Relaxed surfaces of RbZn11 (I41/amd)

Miller indices refer to the conventional cell with roughly a = 10.9 Å, c = 7.0 Å. A slab's termination, or an adsorbate's site, needn't be the most stable one. Unless it was free, the lattice is the bulk crystal's, which may come from another functional.

A (100) slab with O added as an adsorbate (1 O, 4 Rb and 44 Zn atoms), relaxed in RPBE with the first 31 atoms held:
49
Lattice="7.122 0 0 0 11.0968 0 0 0 26.9968" pbc="T T F"
Rb 6.167 2.675 5.987
Zn 3.492 5.16 7.082
Zn 2.506 2.795 7.161
Zn 1.129 5.197 7.981
Zn 5.691 5.934 8.128
Zn 1.391 0.562 8.187
Zn 6.009 10.68 8.315
Zn 2.998 7.208 8.675
Zn 3.39 9.846 8.746
Zn 4.023 1.247 8.813
Zn 0.894 9.117 8.767
Zn 4.432 3.751 9.189
Zn 5.4 8.328 9.427
Zn 1.897 2.816 9.762
Zn 6.581 1.644 9.886
Zn 0.377 6.875 9.919
Zn 6.834 4.235 10.146
Zn 2.354 5.194 10.73
Zn 2.359 0.488 10.912
Zn 4.871 6.004 10.882
Zn 4.917 10.669 10.964
Rb 2.59 8.392 12.03
Zn 0.022 0.17 12.103
Zn 6.145 8.409 12.1
Zn 0.977 2.861 12.397
Zn 7.1 5.719 12.394
Rb 4.532 2.844 12.467
Zn 2.205 5.121 13.533
Zn 2.251 0.455 13.615
Zn 4.763 6.036 13.585
Zn 4.768 10.742 13.767
Zn 0.25 9.759 14.338
Zn 6.763 1.366 14.477
Zn 0.431 7.158 14.584
Zn 5.203 8.391 14.965
Zn 1.705 2.791 15.078
Zn 2.694 9.34 15.253
Zn 3.024 6.782 15.53
Zn 4.013 1.552 15.832
Zn 6.198 3.506 15.782
Zn 3.703 4.269 15.818
Zn 1.081 5.133 16.194
Zn 1.442 0.37 16.318
Zn 5.718 6.043 16.318
Zn 5.987 10.865 16.418
Zn 3.663 10.628 17.522
Zn 4.449 7.867 17.556
Rb 0.924 8.442 18.72
O 3.595 9.104 18.682

A (100) slab with O added as an adsorbate (1 O, 4 Rb and 44 Zn atoms), relaxed in RPBE with the first 31 atoms held:
49
Lattice="7.122 0 0 0 11.0968 0 0 0 26.9968" pbc="T T F"
Rb 6.167 2.675 5.987
Zn 3.492 5.16 7.082
Zn 2.506 2.795 7.161
Zn 1.129 5.197 7.981
Zn 5.691 5.934 8.128
Zn 1.391 0.562 8.187
Zn 6.009 10.68 8.315
Zn 2.998 7.208 8.675
Zn 3.39 9.846 8.746
Zn 4.023 1.247 8.813
Zn 0.894 9.117 8.767
Zn 4.432 3.751 9.189
Zn 5.4 8.328 9.427
Zn 1.897 2.816 9.762
Zn 6.581 1.644 9.886
Zn 0.377 6.875 9.919
Zn 6.834 4.235 10.146
Zn 2.354 5.194 10.73
Zn 2.359 0.488 10.912
Zn 4.871 6.004 10.882
Zn 4.917 10.669 10.964
Rb 2.59 8.392 12.03
Zn 0.022 0.17 12.103
Zn 6.145 8.409 12.1
Zn 0.977 2.861 12.397
Zn 7.1 5.719 12.394
Rb 4.532 2.844 12.467
Zn 2.205 5.121 13.533
Zn 2.251 0.455 13.615
Zn 4.763 6.036 13.585
Zn 4.768 10.742 13.767
Zn 0.295 9.794 14.373
Zn 6.731 1.328 14.586
Zn 0.537 7.205 14.625
Zn 5.223 8.356 14.648
Zn 1.744 2.791 15.021
Zn 2.695 9.305 15.333
Zn 6.239 3.586 15.664
Zn 3.729 4.308 15.734
Zn 3.051 6.79 15.721
Zn 4.155 1.692 15.751
Zn 1.118 5.118 16.2
Zn 5.751 6.074 16.242
Zn 1.499 0.429 16.311
Zn 6.132 10.893 16.591
Zn 4.562 8.161 17.237
Zn 3.62 10.868 17.436
O 5.2 9.824 18.06
Rb 0.685 8.422 18.536

A (100) slab with O added as an adsorbate (1 O, 4 Rb and 44 Zn atoms), relaxed in RPBE with the first 31 atoms held:
49
Lattice="7.122 0 0 0 11.0968 0 0 0 26.9968" pbc="T T F"
Rb 6.167 2.675 5.987
Zn 3.492 5.16 7.082
Zn 2.506 2.795 7.161
Zn 1.129 5.197 7.981
Zn 5.691 5.934 8.128
Zn 1.391 0.562 8.187
Zn 6.009 10.68 8.315
Zn 2.998 7.208 8.675
Zn 3.39 9.846 8.746
Zn 4.023 1.247 8.813
Zn 0.894 9.117 8.767
Zn 4.432 3.751 9.189
Zn 5.4 8.328 9.427
Zn 1.897 2.816 9.762
Zn 6.581 1.644 9.886
Zn 0.377 6.875 9.919
Zn 6.834 4.235 10.146
Zn 2.354 5.194 10.73
Zn 2.359 0.488 10.912
Zn 4.871 6.004 10.882
Zn 4.917 10.669 10.964
Rb 2.59 8.392 12.03
Zn 0.022 0.17 12.103
Zn 6.145 8.409 12.1
Zn 0.977 2.861 12.397
Zn 7.1 5.719 12.394
Rb 4.532 2.844 12.467
Zn 2.205 5.121 13.533
Zn 2.251 0.455 13.615
Zn 4.763 6.036 13.585
Zn 4.768 10.742 13.767
Zn 0.212 9.795 14.218
Zn 6.827 1.418 14.333
Zn 0.552 7.182 14.407
Zn 6.56 4.291 14.871
Zn 1.842 2.85 15.046
Zn 5.181 8.388 15.089
Zn 3.039 6.989 15.451
Zn 2.927 9.702 15.767
Zn 4.142 4.195 16.122
Zn 3.532 1.245 16.184
Zn 5.607 10.729 16.399
Zn 1.052 0.395 16.453
Zn 5.902 2.279 16.54
Zn 1.32 5.021 16.5
Zn 6.273 6.404 16.533
Zn 0.439 8.803 16.732
O 3.094 5.64 17.05
Rb 3.626 7.648 18.809

A (100) slab (4 Rb and 44 Zn atoms), relaxed in RPBE with the first 31 atoms held:
48
Lattice="7.122 0 0 0 11.0968 0 0 0 26.9968" pbc="T T F"
Rb 6.167 2.675 5.987
Zn 3.492 5.16 7.082
Zn 2.506 2.795 7.161
Zn 1.129 5.197 7.981
Zn 5.691 5.934 8.128
Zn 1.391 0.562 8.187
Zn 6.009 10.68 8.315
Zn 2.998 7.208 8.675
Zn 3.39 9.846 8.746
Zn 4.023 1.247 8.813
Zn 0.894 9.117 8.767
Zn 4.432 3.751 9.189
Zn 5.4 8.328 9.427
Zn 1.897 2.816 9.762
Zn 6.581 1.644 9.886
Zn 0.377 6.875 9.919
Zn 6.834 4.235 10.146
Zn 2.354 5.194 10.73
Zn 2.359 0.488 10.912
Zn 4.871 6.004 10.882
Zn 4.917 10.669 10.964
Rb 2.59 8.392 12.03
Zn 0.022 0.17 12.103
Zn 6.145 8.409 12.1
Zn 0.977 2.861 12.397
Zn 7.1 5.719 12.394
Rb 4.532 2.844 12.467
Zn 2.205 5.121 13.533
Zn 2.251 0.455 13.615
Zn 4.763 6.036 13.585
Zn 4.768 10.742 13.767
Zn 0.292 9.775 14.347
Zn 6.744 1.324 14.571
Zn 0.537 7.183 14.61
Zn 5.227 8.368 14.74
Zn 1.737 2.765 15.075
Zn 2.693 9.29 15.289
Zn 6.245 3.596 15.666
Zn 3.115 6.788 15.693
Zn 4.136 1.634 15.775
Zn 3.739 4.289 15.755
Zn 1.129 5.134 16.182
Zn 5.741 6.106 16.314
Zn 1.416 0.358 16.357
Zn 5.994 10.735 16.498
Zn 4.639 8.334 17.347
Zn 3.634 10.699 17.383
Rb 0.964 8.217 18.506

A (100) slab with CO added as an adsorbate (1 C, 1 O, 4 Rb and 44 Zn atoms), relaxed in RPBE with the first 31 atoms held:
50
Lattice="7.122 0 0 0 11.0968 0 0 0 26.9968" pbc="T T F"
Rb 6.167 2.675 5.987
Zn 3.492 5.16 7.082
Zn 2.506 2.795 7.161
Zn 1.129 5.197 7.981
Zn 5.691 5.934 8.128
Zn 1.391 0.562 8.187
Zn 6.009 10.68 8.315
Zn 2.998 7.208 8.675
Zn 3.39 9.846 8.746
Zn 4.023 1.247 8.813
Zn 0.894 9.117 8.767
Zn 4.432 3.751 9.189
Zn 5.4 8.328 9.427
Zn 1.897 2.816 9.762
Zn 6.581 1.644 9.886
Zn 0.377 6.875 9.919
Zn 6.834 4.235 10.146
Zn 2.354 5.194 10.73
Zn 2.359 0.488 10.912
Zn 4.871 6.004 10.882
Zn 4.917 10.669 10.964
Rb 2.59 8.392 12.03
Zn 0.022 0.17 12.103
Zn 6.145 8.409 12.1
Zn 0.977 2.861 12.397
Zn 7.1 5.719 12.394
Rb 4.532 2.844 12.467
Zn 2.205 5.121 13.533
Zn 2.251 0.455 13.615
Zn 4.763 6.036 13.585
Zn 4.768 10.742 13.767
Zn 0.327 9.785 14.408
Zn 6.721 1.325 14.578
Zn 0.532 7.175 14.598
Zn 5.27 8.36 14.682
Zn 1.704 2.782 15.051
Zn 2.785 9.393 15.374
Zn 3.082 6.809 15.646
Zn 6.206 3.584 15.699
Zn 4.063 1.607 15.783
Zn 3.705 4.292 15.767
Zn 1.096 5.135 16.173
Zn 5.702 6.118 16.306
Zn 1.406 0.39 16.352
Zn 5.923 10.752 16.472
Zn 4.599 8.373 17.244
Zn 3.621 10.777 17.518
Rb 0.91 8.224 18.478
C 3.359 11.065 19.464
O 3.18 0.084 20.608

A (100) slab with CO added as an adsorbate (1 C, 1 O, 4 Rb and 44 Zn atoms), relaxed in RPBE with the first 31 atoms held:
50
Lattice="7.122 0 0 0 11.0968 0 0 0 26.9968" pbc="T T F"
Rb 6.167 2.675 5.987
Zn 3.492 5.16 7.082
Zn 2.506 2.795 7.161
Zn 1.129 5.197 7.981
Zn 5.691 5.934 8.128
Zn 1.391 0.562 8.187
Zn 6.009 10.68 8.315
Zn 2.998 7.208 8.675
Zn 3.39 9.846 8.746
Zn 4.023 1.247 8.813
Zn 0.894 9.117 8.767
Zn 4.432 3.751 9.189
Zn 5.4 8.328 9.427
Zn 1.897 2.816 9.762
Zn 6.581 1.644 9.886
Zn 0.377 6.875 9.919
Zn 6.834 4.235 10.146
Zn 2.354 5.194 10.73
Zn 2.359 0.488 10.912
Zn 4.871 6.004 10.882
Zn 4.917 10.669 10.964
Rb 2.59 8.392 12.03
Zn 0.022 0.17 12.103
Zn 6.145 8.409 12.1
Zn 0.977 2.861 12.397
Zn 7.1 5.719 12.394
Rb 4.532 2.844 12.467
Zn 2.205 5.121 13.533
Zn 2.251 0.455 13.615
Zn 4.763 6.036 13.585
Zn 4.768 10.742 13.767
Zn 0.337 9.766 14.367
Zn 6.713 1.298 14.593
Zn 0.526 7.181 14.597
Zn 5.26 8.37 14.771
Zn 1.697 2.766 15.052
Zn 2.798 9.42 15.369
Zn 4.075 1.622 15.713
Zn 6.211 3.575 15.66
Zn 3.051 6.827 15.663
Zn 3.701 4.3 15.759
Zn 1.097 5.134 16.163
Zn 5.706 6.084 16.266
Zn 1.314 0.348 16.37
Zn 5.839 10.661 16.412
Zn 4.53 8.294 17.301
Zn 3.51 10.975 17.596
Rb 0.817 8.299 18.597
C 4.003 9.581 19.034
O 4.266 9.415 20.19

A (210) slab (6 Rb and 66 Zn atoms), relaxed in RPBE with the first 28 atoms held:
72
Lattice="7.122 0 0 0 24.8132 0 0 0 23.1314" pbc="T T F"
Zn 0.464 12.179 10.219
Zn 3.097 24.586 10.219
Zn 0 7.444 10.431
Zn 3.561 19.851 10.431
Zn 6.658 2.709 10.644
Zn 4.025 15.115 10.644
Zn 2.244 6.416 11.445
Zn 1.317 18.823 11.445
Zn 5.805 0.194 11.482
Zn 4.025 2.291 11.478
Zn 4.878 12.601 11.482
Zn 6.658 14.698 11.478
Zn 1.78 3.722 11.672
Rb 2.671 9.925 11.672
Zn 6.232 9.925 11.672
Zn 1.78 16.129 11.672
Rb 0.89 22.332 11.672
Zn 4.451 22.332 11.672
Zn 1.317 1.028 11.899
Zn 6.658 5.153 11.866
Zn 4.878 7.25 11.862
Zn 2.244 13.435 11.899
Zn 4.025 17.559 11.866
Zn 5.805 19.657 11.862
Zn 4.025 4.735 12.7
Zn 6.658 17.142 12.7
Zn 3.561 0 12.913
Zn 0 12.407 12.913
Rb 4.601 5.112 8.006
Rb 6.082 17.518 8.006
Zn 0.245 2.772 8.132
Zn 3.316 15.179 8.132
Zn 2.799 10.223 8.453
Zn 0.762 22.629 8.453
Zn 5.041 1.467 8.923
Zn 5.642 13.874 8.923
Zn 0.241 9.657 9.007
Zn 3.32 22.064 9.007
Zn 2.253 7.676 9.093
Zn 5.257 11.217 9.101
Zn 1.308 20.083 9.093
Zn 5.426 23.624 9.101
Zn 0.51 0.316 9.223
Zn 2.497 2.221 9.227
Zn 3.051 12.723 9.223
Zn 1.064 14.628 9.227
Zn 1.076 5.021 9.293
Zn 4.888 8.548 9.334
Zn 2.485 17.428 9.293
Zn 5.795 20.955 9.334
Zn 1.349 5.101 14.021
Zn 4.937 11.296 13.989
Zn 2.212 17.507 14.021
Zn 5.746 23.702 13.989
Zn 1.772 2.468 14.112
Zn 1.789 14.875 14.112
Zn 5.901 6.086 14.225
Zn 3.356 6.955 14.172
Zn 5.456 8.692 14.17
Zn 4.782 18.492 14.225
Zn 0.205 19.361 14.172
Zn 5.227 21.099 14.17
Zn 2.384 12.253 14.323
Zn 1.177 24.66 14.323
Zn 0.842 7.719 14.439
Zn 2.719 20.125 14.439
Zn 0.378 10.336 14.481
Zn 3.183 22.742 14.481
Zn 2.971 9.567 14.904
Zn 0.59 21.974 14.904
Rb 5.472 2.447 15.24
Rb 5.211 14.854 15.24

A (210) slab (6 Rb and 66 Zn atoms), relaxed in RPBE with the first 40 atoms held:
72
Lattice="7.122 0 0 0 24.8132 0 0 0 23.1314" pbc="T T F"
Rb 4.601 5.112 6.756
Rb 6.082 17.518 6.756
Zn 0.245 2.772 6.882
Zn 3.316 15.179 6.882
Zn 2.799 10.223 7.203
Zn 0.762 22.629 7.203
Zn 5.041 1.467 7.673
Zn 5.642 13.874 7.673
Zn 2.253 7.676 7.843
Zn 0.241 9.657 7.757
Zn 1.308 20.083 7.843
Zn 3.32 22.064 7.757
Zn 5.257 11.217 7.851
Zn 5.426 23.624 7.851
Zn 0.51 0.316 7.973
Zn 2.497 2.221 7.977
Zn 1.076 5.021 8.043
Zn 3.051 12.723 7.973
Zn 1.064 14.628 7.977
Zn 2.485 17.428 8.043
Zn 4.888 8.548 8.084
Zn 5.795 20.955 8.084
Zn 0.464 12.179 8.969
Zn 3.097 24.586 8.969
Zn 0 7.444 9.181
Zn 3.561 19.851 9.181
Zn 6.658 2.709 9.394
Zn 4.025 15.115 9.394
Zn 5.805 0.194 10.232
Zn 4.025 2.291 10.228
Zn 2.244 6.416 10.195
Zn 4.878 12.601 10.232
Zn 6.658 14.698 10.228
Zn 1.317 18.823 10.195
Zn 1.78 3.722 10.422
Rb 2.671 9.925 10.422
Zn 6.232 9.925 10.422
Zn 1.78 16.129 10.422
Rb 0.89 22.332 10.422
Zn 4.451 22.332 10.422
Zn 4.808 7.168 10.322
Zn 5.875 19.575 10.322
Zn 6.624 5.119 10.413
Zn 4.059 17.526 10.413
Zn 1.295 1.058 10.482
Zn 2.266 13.465 10.482
Zn 4.07 4.713 11.366
Zn 6.613 17.12 11.366
Zn 3.549 0.123 11.762
Zn 0.012 12.529 11.762
Zn 1.335 5.079 12.693
Zn 4.963 11.294 12.714
Zn 2.226 17.486 12.693
Zn 5.72 23.7 12.714
Zn 1.845 2.43 12.774
Zn 5.92 6.092 12.793
Zn 3.389 6.943 12.798
Zn 5.465 8.67 12.774
Zn 1.716 14.836 12.774
Zn 4.763 18.499 12.793
Zn 0.172 19.35 12.798
Zn 5.218 21.077 12.774
Zn 0.864 7.703 13.046
Zn 2.437 12.264 12.979
Zn 2.697 20.11 13.046
Zn 1.124 24.671 12.979
Zn 0.394 10.326 13.154
Zn 3.167 22.733 13.154
Zn 2.99 9.544 13.596
Zn 0.571 21.95 13.596
Rb 5.554 2.51 13.956
Rb 5.128 14.916 13.956

A (210) slab (6 Rb and 66 Zn atoms), relaxed in RPBE with the first 44 atoms held:
72
Lattice="7.122 0 0 0 24.8132 0 0 0 23.1314" pbc="T T F"
Rb 5.472 2.447 6.642
Rb 5.211 14.854 6.642
Zn 2.971 9.567 6.977
Zn 0.59 21.974 6.977
Zn 0.842 7.719 7.442
Zn 0.378 10.336 7.401
Zn 2.719 20.125 7.442
Zn 3.183 22.742 7.401
Zn 2.384 12.253 7.558
Zn 1.177 24.66 7.558
Zn 5.901 6.086 7.656
Zn 3.356 6.955 7.71
Zn 5.456 8.692 7.711
Zn 4.782 18.492 7.656
Zn 0.205 19.361 7.71
Zn 5.227 21.099 7.711
Zn 1.772 2.468 7.769
Zn 1.789 14.875 7.769
Zn 1.349 5.101 7.86
Zn 4.937 11.296 7.892
Zn 2.212 17.507 7.86
Zn 5.746 23.702 7.892
Zn 3.561 0 8.969
Zn 0 12.407 8.969
Zn 4.025 4.735 9.181
Zn 6.658 17.142 9.181
Zn 1.317 1.028 9.982
Zn 6.658 5.153 10.015
Zn 4.878 7.25 10.02
Zn 2.244 13.435 9.982
Zn 4.025 17.559 10.015
Zn 5.805 19.657 10.02
Zn 1.78 3.722 10.209
Rb 2.671 9.925 10.209
Zn 6.232 9.925 10.209
Zn 1.78 16.129 10.209
Rb 0.89 22.332 10.209
Zn 4.451 22.332 10.209
Zn 5.805 0.194 10.399
Zn 4.025 2.291 10.403
Zn 2.244 6.416 10.437
Zn 4.878 12.601 10.399
Zn 6.658 14.698 10.403
Zn 1.317 18.823 10.437
Zn 6.525 2.707 10.718
Zn 4.158 15.114 10.718
Zn 6.988 7.372 11.495
Zn 3.695 19.778 11.495
Zn 2.422 2.232 12.507
Zn 1.02 5.087 12.546
Zn 1.139 14.638 12.507
Zn 2.541 17.494 12.546
Zn 0.401 0.364 12.61
Zn 4.759 8.531 12.586
Zn 3.16 12.77 12.61
Zn 5.924 20.938 12.586
Zn 2.151 7.689 12.781
Zn 5.242 11.179 12.755
Zn 0.604 12.079 12.772
Zn 1.41 20.096 12.781
Zn 5.441 23.586 12.755
Zn 2.957 24.485 12.772
Zn 5.002 1.473 12.884
Zn 0.137 9.497 12.93
Zn 5.681 13.88 12.884
Zn 3.424 21.903 12.93
Zn 0.082 2.854 13.411
Zn 2.717 10.265 13.421
Zn 3.479 15.261 13.411
Zn 0.844 22.672 13.421
Rb 4.502 5.108 13.858
Rb 6.181 17.514 13.858

A (210) slab with O added as an adsorbate (1 O, 6 Rb and 66 Zn atoms), relaxed in RPBE with the first 44 atoms held:
73
Lattice="7.122 0 0 0 24.8132 0 0 0 23.1314" pbc="T T F"
Rb 5.472 2.447 6.642
Rb 5.211 14.854 6.642
Zn 2.971 9.567 6.977
Zn 0.59 21.974 6.977
Zn 0.842 7.719 7.442
Zn 0.378 10.336 7.401
Zn 2.719 20.125 7.442
Zn 3.183 22.742 7.401
Zn 2.384 12.253 7.558
Zn 1.177 24.66 7.558
Zn 5.901 6.086 7.656
Zn 3.356 6.955 7.71
Zn 5.456 8.692 7.711
Zn 4.782 18.492 7.656
Zn 0.205 19.361 7.71
Zn 5.227 21.099 7.711
Zn 1.772 2.468 7.769
Zn 1.789 14.875 7.769
Zn 1.349 5.101 7.86
Zn 4.937 11.296 7.892
Zn 2.212 17.507 7.86
Zn 5.746 23.702 7.892
Zn 3.561 0 8.969
Zn 0 12.407 8.969
Zn 4.025 4.735 9.181
Zn 6.658 17.142 9.181
Zn 1.317 1.028 9.982
Zn 6.658 5.153 10.015
Zn 4.878 7.25 10.02
Zn 2.244 13.435 9.982
Zn 4.025 17.559 10.015
Zn 5.805 19.657 10.02
Zn 1.78 3.722 10.209
Rb 2.671 9.925 10.209
Zn 6.232 9.925 10.209
Zn 1.78 16.129 10.209
Rb 0.89 22.332 10.209
Zn 4.451 22.332 10.209
Zn 5.805 0.194 10.399
Zn 4.025 2.291 10.403
Zn 2.244 6.416 10.437
Zn 4.878 12.601 10.399
Zn 6.658 14.698 10.403
Zn 1.317 18.823 10.437
Zn 6.529 2.713 10.709
Zn 4.152 15.136 10.823
Zn 7.016 7.373 11.459
Zn 3.691 19.747 11.523
Zn 2.432 2.24 12.501
Zn 1.05 5.072 12.548
Zn 3.161 12.687 12.527
Zn 1.138 14.636 12.526
Zn 2.521 17.581 12.508
Zn 0.408 0.352 12.585
Zn 4.789 8.504 12.552
Zn 5.916 20.879 12.595
Zn 5.276 11.149 12.694
Zn 5.45 23.559 12.731
Zn 2.971 24.492 12.72
Zn 2.158 7.652 12.803
Zn 1.389 20.123 12.774
Zn 5.011 1.473 12.872
Zn 0.184 9.495 12.903
Zn 0.619 12.083 12.89
Zn 5.73 13.836 12.897
Zn 3.416 21.904 12.907
Zn 0.089 2.838 13.397
Zn 2.758 10.209 13.425
Zn 0.844 22.679 13.427
Zn 3.663 15.047 13.653
O 2.01 16.089 13.721
Rb 4.533 5.108 13.865
Rb 6.545 17.345 14.251

A (210) slab with O added as an adsorbate (1 O, 6 Rb and 66 Zn atoms), relaxed in RPBE with the first 40 atoms held:
73
Lattice="7.122 0 0 0 24.8132 0 0 0 23.1314" pbc="T T F"
Rb 4.601 5.112 6.756
Rb 6.082 17.518 6.756
Zn 0.245 2.772 6.882
Zn 3.316 15.179 6.882
Zn 2.799 10.223 7.203
Zn 0.762 22.629 7.203
Zn 5.041 1.467 7.673
Zn 5.642 13.874 7.673
Zn 2.253 7.676 7.843
Zn 0.241 9.657 7.757
Zn 1.308 20.083 7.843
Zn 3.32 22.064 7.757
Zn 5.257 11.217 7.851
Zn 5.426 23.624 7.851
Zn 0.51 0.316 7.973
Zn 2.497 2.221 7.977
Zn 1.076 5.021 8.043
Zn 3.051 12.723 7.973
Zn 1.064 14.628 7.977
Zn 2.485 17.428 8.043
Zn 4.888 8.548 8.084
Zn 5.795 20.955 8.084
Zn 0.464 12.179 8.969
Zn 3.097 24.586 8.969
Zn 0 7.444 9.181
Zn 3.561 19.851 9.181
Zn 6.658 2.709 9.394
Zn 4.025 15.115 9.394
Zn 5.805 0.194 10.232
Zn 4.025 2.291 10.228
Zn 2.244 6.416 10.195
Zn 4.878 12.601 10.232
Zn 6.658 14.698 10.228
Zn 1.317 18.823 10.195
Zn 1.78 3.722 10.422
Rb 2.671 9.925 10.422
Zn 6.232 9.925 10.422
Zn 1.78 16.129 10.422
Rb 0.89 22.332 10.422
Zn 4.451 22.332 10.422
Zn 4.821 7.145 10.302
Zn 5.879 19.575 10.308
Zn 6.636 5.118 10.403
Zn 4.06 17.531 10.384
Zn 1.292 1.05 10.455
Zn 2.292 13.449 10.473
Zn 4.07 4.698 11.328
Zn 6.61 17.125 11.312
Zn 0.137 12.551 11.704
Zn 3.544 0.129 11.758
Zn 5.152 11.34 12.608
Zn 1.241 4.927 12.707
Zn 5.562 8.638 12.683
Zn 2.279 17.496 12.68
Zn 5.73 23.689 12.672
Zn 1.866 2.367 12.754
Zn 5.869 6.006 12.79
Zn 3.388 6.902 12.752
Zn 0.852 7.556 12.818
Zn 1.992 14.874 12.776
Zn 4.791 18.483 12.764
Zn 0.195 19.33 12.761
Zn 5.243 21.064 12.765
Zn 2.716 20.097 13.007
Zn 1.134 24.633 12.989
Zn 2.759 12.415 13.106
Zn 3.168 22.707 13.105
Zn 0.291 10.303 13.374
Zn 0.583 21.917 13.603
Zn 3.312 9.339 13.696
Rb 5.554 2.474 13.959
O 2.058 10.765 13.994
Rb 5.436 14.943 14.061

A (210) slab with CO added as an adsorbate (1 C, 1 O, 6 Rb and 66 Zn atoms), relaxed in RPBE with the first 44 atoms held:
74
Lattice="7.122 0 0 0 24.8132 0 0 0 23.1314" pbc="T T F"
Rb 5.472 2.447 6.642
Rb 5.211 14.854 6.642
Zn 2.971 9.567 6.977
Zn 0.59 21.974 6.977
Zn 0.842 7.719 7.442
Zn 0.378 10.336 7.401
Zn 2.719 20.125 7.442
Zn 3.183 22.742 7.401
Zn 2.384 12.253 7.558
Zn 1.177 24.66 7.558
Zn 5.901 6.086 7.656
Zn 3.356 6.955 7.71
Zn 5.456 8.692 7.711
Zn 4.782 18.492 7.656
Zn 0.205 19.361 7.71
Zn 5.227 21.099 7.711
Zn 1.772 2.468 7.769
Zn 1.789 14.875 7.769
Zn 1.349 5.101 7.86
Zn 4.937 11.296 7.892
Zn 2.212 17.507 7.86
Zn 5.746 23.702 7.892
Zn 3.561 0 8.969
Zn 0 12.407 8.969
Zn 4.025 4.735 9.181
Zn 6.658 17.142 9.181
Zn 1.317 1.028 9.982
Zn 6.658 5.153 10.015
Zn 4.878 7.25 10.02
Zn 2.244 13.435 9.982
Zn 4.025 17.559 10.015
Zn 5.805 19.657 10.02
Zn 1.78 3.722 10.209
Rb 2.671 9.925 10.209
Zn 6.232 9.925 10.209
Zn 1.78 16.129 10.209
Rb 0.89 22.332 10.209
Zn 4.451 22.332 10.209
Zn 5.805 0.194 10.399
Zn 4.025 2.291 10.403
Zn 2.244 6.416 10.437
Zn 4.878 12.601 10.399
Zn 6.658 14.698 10.403
Zn 1.317 18.823 10.437
Zn 6.523 2.709 10.682
Zn 4.155 15.117 10.697
Zn 3.661 19.8 11.432
Zn 7.013 7.363 11.479
Zn 2.408 2.203 12.474
Zn 1.038 5.047 12.537
Zn 1.126 14.663 12.51
Zn 5.893 20.92 12.536
Zn 0.392 0.289 12.565
Zn 4.765 8.516 12.561
Zn 0.574 12.094 12.588
Zn 3.14 12.765 12.588
Zn 2.511 17.494 12.554
Zn 5.226 11.171 12.732
Zn 5.406 23.56 12.709
Zn 2.159 7.676 12.795
Zn 1.391 20.075 12.771
Zn 2.93 24.467 12.831
Zn 4.982 1.454 12.874
Zn 0.15 9.507 12.905
Zn 5.666 13.896 12.87
Zn 3.363 21.89 12.932
Zn 0.071 2.796 13.395
Zn 2.711 10.268 13.419
Zn 3.472 15.257 13.391
Zn 0.763 22.595 13.497
Rb 4.517 5.086 13.834
Rb 6.149 17.524 13.886
C 0.672 22.606 15.559
O 0.687 22.675 16.71

A (210) slab with CO added as an adsorbate (1 C, 1 O, 6 Rb and 66 Zn atoms), relaxed in RPBE with the first 40 atoms held:
74
Lattice="7.122 0 0 0 24.8132 0 0 0 23.1314" pbc="T T F"
Rb 4.601 5.112 6.756
Rb 6.082 17.518 6.756
Zn 0.245 2.772 6.882
Zn 3.316 15.179 6.882
Zn 2.799 10.223 7.203
Zn 0.762 22.629 7.203
Zn 5.041 1.467 7.673
Zn 5.642 13.874 7.673
Zn 2.253 7.676 7.843
Zn 0.241 9.657 7.757
Zn 1.308 20.083 7.843
Zn 3.32 22.064 7.757
Zn 5.257 11.217 7.851
Zn 5.426 23.624 7.851
Zn 0.51 0.316 7.973
Zn 2.497 2.221 7.977
Zn 1.076 5.021 8.043
Zn 3.051 12.723 7.973
Zn 1.064 14.628 7.977
Zn 2.485 17.428 8.043
Zn 4.888 8.548 8.084
Zn 5.795 20.955 8.084
Zn 0.464 12.179 8.969
Zn 3.097 24.586 8.969
Zn 0 7.444 9.181
Zn 3.561 19.851 9.181
Zn 6.658 2.709 9.394
Zn 4.025 15.115 9.394
Zn 5.805 0.194 10.232
Zn 4.025 2.291 10.228
Zn 2.244 6.416 10.195
Zn 4.878 12.601 10.232
Zn 6.658 14.698 10.228
Zn 1.317 18.823 10.195
Zn 1.78 3.722 10.422
Rb 2.671 9.925 10.422
Zn 6.232 9.925 10.422
Zn 1.78 16.129 10.422
Rb 0.89 22.332 10.422
Zn 4.451 22.332 10.422
Zn 4.809 7.107 10.256
Zn 5.88 19.553 10.306
Zn 4.059 17.522 10.396
Zn 1.255 1.042 10.491
Zn 6.656 5.103 10.478
Zn 2.271 13.469 10.464
Zn 6.603 17.097 11.345
Zn 4.072 4.72 11.379
Zn 3.626 0.029 11.74
Zn 0.024 12.581 11.754
Zn 2.346 2.204 12.613
Zn 1.35 5.319 12.661
Zn 3.404 7.052 12.726
Zn 4.962 11.352 12.677
Zn 2.248 17.473 12.688
Zn 5.787 23.662 12.737
Zn 5.927 6.188 12.759
Zn 5.459 8.748 12.783
Zn 1.73 14.859 12.771
Zn 4.779 18.467 12.77
Zn 0.187 19.305 12.766
Zn 5.261 21.035 12.784
Zn 2.448 12.311 12.977
Zn 2.715 20.066 13.032
Zn 1.199 24.562 12.957
Zn 0.863 7.862 13.079
Zn 3.203 22.649 13.107
Zn 0.387 10.436 13.187
Zn 2.995 9.626 13.617
Zn 0.617 21.866 13.607
Rb 5.871 2.526 13.86
Rb 5.147 14.931 13.996
C 2.023 3.822 14.062
O 2.264 3.819 15.23
